Relaxed structures: Fm-3m ZrO2(110) on P2/c GdTaO4(001)

3 cells of ZrO2(110) on 2 of GdTaO4(001), with [001] along [100]; the film is strained by +1.4% and +1.2% in the plane and −0.9% along its normal. The learned potential PET-MAD placed the film on the substrate, for up to three pairs of terminations. DFT then relaxed up to 6 Å on each side of the interface, with the rest of the substrate held and the rest of the film rigid, and the same atoms of each slab alone.

The interface (14 Gd, 122 O, 14 Ta and 33 Zr atoms), relaxed in r2SCAN+rVV10:
183
Lattice="5.141 0 0 0 10.9234 0 0 0 51.2" pbc="T T F"
O 0.25 2.74 6.848
O 0.25 8.201 6.848
O 3.376 5.14 7.031
O 3.376 10.602 7.031
Gd 1.882 1.294 7.947
Ta 4.482 3.945 7.895
Gd 1.882 6.756 7.947
Ta 4.482 9.406 7.895
O 0.667 5.08 8.644
O 0.667 10.542 8.644
O 3.162 2.975 8.985
O 3.162 8.437 8.985
O 0.49 2.45 9.451
O 0.49 7.911 9.451
O 3.096 0.409 9.715
O 3.096 5.871 9.715
Ta 4.282 1.624 10.539
Gd 1.693 4.163 10.53
Ta 4.282 7.085 10.539
Gd 1.693 9.625 10.53
O 0.291 0.396 11.338
O 0.291 5.858 11.338
O 2.929 2.407 11.754
O 2.929 7.868 11.754
O 0.17 3.023 11.957
O 0.17 8.485 11.957
O 2.782 5.005 12.38
O 2.782 10.467 12.38
Gd 1.393 1.283 13.163
Ta 3.963 3.785 13.163
Gd 1.393 6.745 13.163
Ta 3.963 9.247 13.163
O 0.004 5.005 13.945
O 0.004 10.467 13.945
O 2.629 3.068 14.44
O 2.629 8.53 14.44
O 4.988 2.394 14.53
O 4.988 7.856 14.53
O 2.472 0.457 15.025
O 2.472 5.918 15.025
Ta 3.654 1.676 15.807
Gd 1.083 4.179 15.807
Ta 3.654 7.138 15.807
Gd 1.083 9.64 15.807
O 4.835 0.457 16.59
O 4.835 5.918 16.59
O 2.32 2.394 17.085
O 2.32 7.856 17.085
O 4.678 3.068 17.174
O 4.678 8.53 17.174
O 2.163 5.005 17.67
O 2.163 10.467 17.67
Gd 0.774 1.283 18.452
Ta 3.344 3.785 18.452
Gd 0.774 6.745 18.452
Ta 3.344 9.247 18.452
O 4.526 5.005 19.235
O 4.526 10.467 19.235
O 2.01 3.061 19.673
O 2.021 8.54 19.744
O 4.385 2.393 19.782
O 4.362 7.811 19.894
O 1.887 0.435 20.315
O 1.843 5.973 20.345
Gd 0.487 4.19 21.02
Ta 3.11 1.623 21.053
Ta 3.003 7.195 21.192
Gd 0.483 9.656 21.165
O 4.286 0.476 21.902
O 3.948 5.744 22.094
O 1.799 2.518 22.204
O 4.23 2.974 22.412
O 1.667 7.98 22.41
O 4.11 8.542 22.472
O 1.42 5.115 22.911
O 1.518 10.531 23.12
Ta 2.866 4.004 23.362
Gd 0.329 1.434 23.814
Gd 0.109 6.654 23.849
Ta 2.798 9.314 23.852
O 4.001 10.682 24.439
O 3.193 7.407 24.509
O 1.991 2.999 24.686
O 4.101 4.476 24.672
O 2.172 9.363 25.664
O 4.628 1.829 26.076
O 0.101 6.441 26.075
Zr 3.195 3.459 26.426
Zr 3.5 0.01 26.54
Zr 3.449 7.399 26.543
O 2.535 5.472 26.614
O 4.598 9.138 26.661
O 2.162 1.642 26.802
O 4.703 3.866 27.849
Zr 0.899 5.623 27.867
Zr 0.616 2.051 28.108
O 2.042 7.556 28.088
O 4.778 0.197 28.234
O 2.037 3.688 28.226
O 2.278 10.438 28.159
Zr 0.612 9.14 28.349
O 4.63 7.186 28.413
O 1.677 1.725 29.908
O 4.248 2.008 29.906
O 1.676 5.626 29.886
Zr 3.134 0.06 29.988
Zr 3.172 7.296 30.019
O 4.384 9.186 29.956
Zr 3.125 3.761 30.052
O 1.833 9.121 30.139
O 4.191 5.446 30.159
O 1.873 0.049 31.774
O 4.456 0.049 31.774
Zr 0.594 1.871 31.774
O 1.873 3.69 31.774
O 4.456 3.69 31.774
Zr 0.594 5.512 31.774
O 1.873 7.332 31.774
O 4.456 7.331 31.774
Zr 0.594 9.153 31.774
Zr 3.165 0.05 33.555
O 1.885 1.869 33.555
O 4.444 1.87 33.555
Zr 3.165 3.691 33.555
O 1.885 5.511 33.555
O 4.444 5.511 33.555
Zr 3.165 7.332 33.555
O 1.885 9.152 33.555
O 4.444 9.152 33.555
O 1.873 0.049 35.336
O 4.456 0.049 35.336
Zr 0.594 1.871 35.336
O 1.873 3.69 35.336
O 4.456 3.69 35.336
Zr 0.594 5.512 35.336
O 1.873 7.332 35.336
O 4.456 7.331 35.336
Zr 0.594 9.153 35.336
Zr 3.165 0.05 37.117
O 1.885 1.869 37.117
O 4.444 1.87 37.117
Zr 3.165 3.691 37.117
O 1.885 5.511 37.117
O 4.444 5.511 37.117
Zr 3.165 7.332 37.117
O 1.885 9.152 37.117
O 4.444 9.152 37.117
O 1.873 0.049 38.899
O 4.456 0.049 38.898
Zr 0.594 1.871 38.899
O 1.873 3.69 38.899
O 4.456 3.69 38.898
Zr 0.594 5.512 38.899
O 1.873 7.332 38.899
O 4.456 7.331 38.898
Zr 0.594 9.153 38.899
Zr 3.197 0.046 40.568
O 2.217 1.868 40.606
Zr 3.197 3.687 40.568
O 2.217 5.509 40.606
Zr 3.197 7.328 40.568
O 2.217 9.15 40.606
O 4.756 1.872 40.748
O 4.756 5.513 40.748
O 4.756 9.154 40.748
O 4.038 0.05 42.516
O 4.038 3.691 42.516
O 4.038 7.332 42.516
O 1.426 0.047 42.56
O 1.426 3.688 42.56
O 1.426 7.329 42.56
Zr 0.267 1.867 42.796
Zr 0.267 5.508 42.796
Zr 0.267 9.15 42.796
Zr 2.787 0.047 44.07
Zr 2.787 3.688 44.07
Zr 2.787 7.329 44.07
O 4.111 1.872 44.348
O 4.111 5.513 44.348
O 4.111 9.154 44.348
O 1.68 1.867 44.394
O 1.68 5.508 44.394
O 1.68 9.149 44.394

The strained slab of Fm-3m ZrO2(110) alone (66 O and 33 Zr atoms), relaxed in r2SCAN+rVV10:
99
Lattice="5.141 0 0 0 10.9234 0 0 0 32" pbc="T T F"
O 1.722 1.897 6.964
O 4.159 1.896 7.01
O 1.723 5.536 6.964
O 4.16 5.54 7.01
O 1.723 9.18 6.964
O 4.16 9.177 7.01
Zr 2.851 0.076 7.278
Zr 2.85 3.717 7.279
Zr 2.852 7.358 7.278
Zr 0.329 1.897 8.557
Zr 0.33 5.538 8.557
Zr 0.33 9.179 8.557
O 1.516 0.076 8.809
O 4.13 0.075 8.818
O 1.516 3.717 8.81
O 4.13 3.718 8.818
O 1.517 7.358 8.807
O 4.13 7.358 8.819
O 4.781 1.897 10.595
O 4.782 5.538 10.595
O 4.781 9.179 10.595
O 2.239 1.896 10.726
O 2.24 5.537 10.725
O 2.241 9.178 10.725
Zr 3.227 0.075 10.753
Zr 3.227 3.716 10.752
Zr 3.227 7.357 10.753
O 1.904 0.076 12.436
O 4.487 0.075 12.436
Zr 0.625 1.897 12.436
O 1.904 3.717 12.436
O 4.487 3.717 12.436
Zr 0.625 5.538 12.436
O 1.904 7.358 12.436
O 4.487 7.358 12.436
Zr 0.625 9.18 12.436
Zr 3.195 0.077 14.217
O 1.916 1.896 14.217
O 4.474 1.896 14.217
Zr 3.195 3.718 14.217
O 1.916 5.537 14.217
O 4.474 5.537 14.217
Zr 3.195 7.359 14.217
O 1.916 9.178 14.217
O 4.474 9.179 14.217
O 1.904 0.076 15.999
O 4.487 0.075 15.998
Zr 0.625 1.897 15.998
O 1.904 3.717 15.999
O 4.487 3.717 15.998
Zr 0.625 5.538 15.998
O 1.904 7.358 15.999
O 4.487 7.358 15.998
Zr 0.625 9.18 15.998
Zr 3.195 0.077 17.78
O 1.916 1.896 17.779
O 4.474 1.896 17.78
Zr 3.195 3.718 17.78
O 1.916 5.537 17.779
O 4.474 5.537 17.78
Zr 3.195 7.359 17.78
O 1.916 9.178 17.779
O 4.474 9.179 17.78
O 1.904 0.076 19.561
O 4.487 0.075 19.56
Zr 0.625 1.897 19.561
O 1.904 3.717 19.561
O 4.487 3.717 19.56
Zr 0.625 5.538 19.561
O 1.904 7.358 19.561
O 4.487 7.358 19.56
Zr 0.625 9.18 19.561
Zr 3.228 0.072 21.23
Zr 3.228 3.713 21.23
Zr 3.228 7.355 21.23
O 2.247 1.894 21.269
O 2.247 5.535 21.269
O 2.247 9.177 21.269
O 4.787 1.899 21.41
O 4.787 5.54 21.41
O 4.787 9.181 21.41
O 1.456 0.073 23.222
O 4.069 0.077 23.178
O 1.456 3.715 23.222
O 4.069 3.718 23.178
O 1.456 7.356 23.222
O 4.069 7.359 23.178
Zr 0.298 1.894 23.458
Zr 0.298 5.535 23.458
Zr 0.298 9.176 23.458
Zr 2.818 0.074 24.732
Zr 2.818 3.715 24.732
Zr 2.818 7.356 24.732
O 4.141 1.899 25.011
O 4.141 5.54 25.011
O 4.141 9.181 25.011
O 1.711 1.894 25.056
O 1.711 5.535 25.056
O 1.711 9.176 25.056
